Relaxed surfaces of CsAl2GaAs2Te2 (I-4m2)

Miller indices refer to the conventional cell with roughly a = 4.1 Å, c = 27.4 Å. A slab's termination, or an adsorbate's site, needn't be the most stable one. Unless it was free, the lattice is the bulk crystal's, which may come from another functional.

A (001) slab (4 Al, 4 As, 2 Cs, 2 Ga and 4 Te atoms), relaxed in r2SCAN+rVV10:
16
Lattice="5.7628 0 0 0 5.7628 0 0 0 29.8612" pbc="T T F"
Cs 1.441 1.441 8.393
Te 4.322 1.441 10.519
Te 1.441 4.322 10.524
Al 2.902 2.898 12.146
Al 5.742 5.746 12.146
As 1.441 1.441 13.512
As 4.322 4.322 13.554
Ga 2.863 0 14.931
Ga 0.018 2.881 14.931
As 4.322 1.441 16.307
As 1.441 4.322 16.349
Al 5.742 0.017 17.715
Al 2.902 2.865 17.715
Te 1.441 1.441 19.337
Te 4.322 4.322 19.343
Cs 1.441 4.322 21.468

A (001) slab (8 Al, 8 As, 4 Cs, 4 Ga and 8 Te atoms), relaxed in r2SCAN+rVV10 with the first 18 atoms held:
32
Lattice="5.7628 0 0 0 5.7628 0 0 0 43.3424" pbc="T T F"
Ga 2.881 0 14.931
Ga 0 2.881 14.931
As 4.322 1.441 16.307
As 1.441 4.322 16.307
Al 0 0 17.667
Al 2.881 2.881 17.667
Te 1.441 1.441 19.264
Te 4.322 4.322 19.264
Cs 4.322 1.441 21.671
Cs 1.441 4.322 21.671
Te 1.441 1.441 24.079
Te 4.322 4.322 24.079
Al 2.881 0 25.676
Al 0 2.881 25.676
As 4.322 1.441 27.036
As 1.441 4.322 27.036
Ga 0 0 28.412
Ga 2.881 2.881 28.412
Cs 1.441 1.441 8.39
Te 4.322 1.441 10.519
Te 1.441 4.322 10.518
Al 2.895 2.895 12.145
Al 5.749 5.749 12.145
As 1.441 1.441 13.521
As 4.322 4.322 13.544
As 1.441 1.441 29.799
As 4.322 4.322 29.822
Al 2.868 0.013 31.198
Al 0.014 2.868 31.198
Te 4.322 1.441 32.824
Te 1.441 4.322 32.823
Cs 4.322 4.322 34.952
